Relaxed structures from a DFT study of atomic H adsorbed on α-cristobalite SiO2(101) with 4.9 Si-CH3 per nm²

They can include metastable forms and reference structures, such as a clean host or a free molecule. Learned potentials proposed many of the starting structures, and made any amorphous part.

A slab (C8H32O56Si32), relaxed in r2SCAN+rVV10 with the first 40 atoms held:
128
Lattice="12.8567 0 0 -2.0524 12.6918 0 0 0 26" pbc="T T F"
H 7.08 2.814 5
H 3.353 5.987 5
H -0.375 9.16 5
H 8.755 12.333 5
H 1.73 0.184 5.474
H 10.859 3.357 5.474
H 7.132 6.53 5.474
H 3.405 9.703 5.474
O 5.86 1.102 6.332
O 2.133 4.275 6.332
O 11.262 7.448 6.332
O 7.535 10.621 6.332
Si 6.589 2.542 6.355
Si 2.862 5.715 6.355
Si -0.866 8.888 6.355
Si 8.264 12.061 6.355
Si 2.254 0.294 6.843
O 9.267 0.518 6.773
Si 11.383 3.467 6.843
O 5.539 3.691 6.773
Si 7.656 6.64 6.843
O 1.812 6.864 6.773
Si 3.929 9.813 6.843
O 10.941 10.037 6.773
O 0 2.816 6.898
O 9.129 5.989 6.898
O 5.402 9.162 6.898
O 1.675 12.335 6.898
Si 5.232 0.017 7.345
O 2.383 1.84 7.29
Si 1.505 3.19 7.345
O 11.512 5.013 7.29
Si 10.634 6.363 7.345
O 7.785 8.186 7.29
Si 6.907 9.536 7.345
O 4.058 11.358 7.29
O 7.806 2.577 7.414
O 4.078 5.75 7.414
O 0.351 8.923 7.414
O 9.48 12.096 7.414
Si 9.103 1.72 7.841
Si 5.375 4.893 7.841
Si 1.648 8.066 7.841
Si 10.777 11.239 7.841
O 10.408 2.672 7.865
O 6.68 5.846 7.865
O 2.953 9.018 7.865
O -0.774 12.191 7.865
O 5.276 0.632 8.842
O 1.549 3.806 8.842
O 10.678 6.979 8.842
O 6.951 10.152 8.841
O 8.892 1.121 9.322
O 5.164 4.294 9.321
O 1.437 7.467 9.321
O 10.566 10.64 9.322
Si 4.744 0.363 10.341
Si 1.017 3.536 10.34
Si 10.146 6.709 10.341
Si 6.419 9.882 10.34
O 0.264 2.109 10.365
O 9.392 5.283 10.367
O 5.665 8.456 10.365
O 1.937 11.629 10.368
O 11.007 0.591 10.821
Si 9.544 1.273 10.79
O 3.713 1.529 10.765
O 7.279 3.763 10.82
Si 5.816 4.446 10.789
O -0.016 4.7 10.767
O 3.552 6.936 10.82
Si 2.089 7.619 10.789
O 9.114 7.875 10.766
O -0.176 10.109 10.82
Si -1.639 10.792 10.79
O 5.387 11.047 10.766
O 9.698 2.825 11.223
O 5.971 5.998 11.222
O 2.243 9.17 11.222
O -1.484 12.343 11.223
Si 12.496 0.98 11.346
Si 8.767 4.153 11.347
Si 5.041 7.326 11.346
Si 1.313 10.498 11.347
O 5.957 0.395 11.414
O 2.229 3.567 11.414
O 11.359 6.741 11.413
O 7.631 9.914 11.414
O 8.574 0.525 11.841
O 4.846 3.7 11.841
O 1.12 6.871 11.84
O 10.248 10.045 11.84
Si 3.549 2.725 11.854
Si -0.179 5.897 11.854
Si 8.951 9.071 11.854
Si 5.224 12.243 11.854
C 12.413 1.55 13.099
C 8.684 4.72 13.101
C 4.958 7.894 13.1
C 1.229 11.063 13.102
H 11.6 2.269 13.211
H 7.851 5.415 13.221
H 4.134 8.6 13.217
H 0.395 11.757 13.224
H 0.477 2.033 13.43
H 9.592 5.229 13.424
H 5.873 8.391 13.426
H 2.137 11.573 13.425
C 3.382 2.086 13.572
C -0.347 5.262 13.574
C 8.782 8.433 13.573
C 5.054 11.607 13.573
H 2.587 1.346 13.666
H 11.699 4.541 13.674
H 7.984 7.698 13.668
H 4.249 10.879 13.67
H 12.21 0.707 13.763
H 8.511 3.871 13.766
H 4.772 7.047 13.764
H 1.058 10.213 13.766
H 4.318 1.612 13.879
H 0.58 4.769 13.874
H 9.716 7.955 13.879
H 5.984 11.12 13.877
H 3.176 2.901 14.269
H -0.531 6.083 14.271
H 8.582 9.25 14.269
H 4.862 12.425 14.27
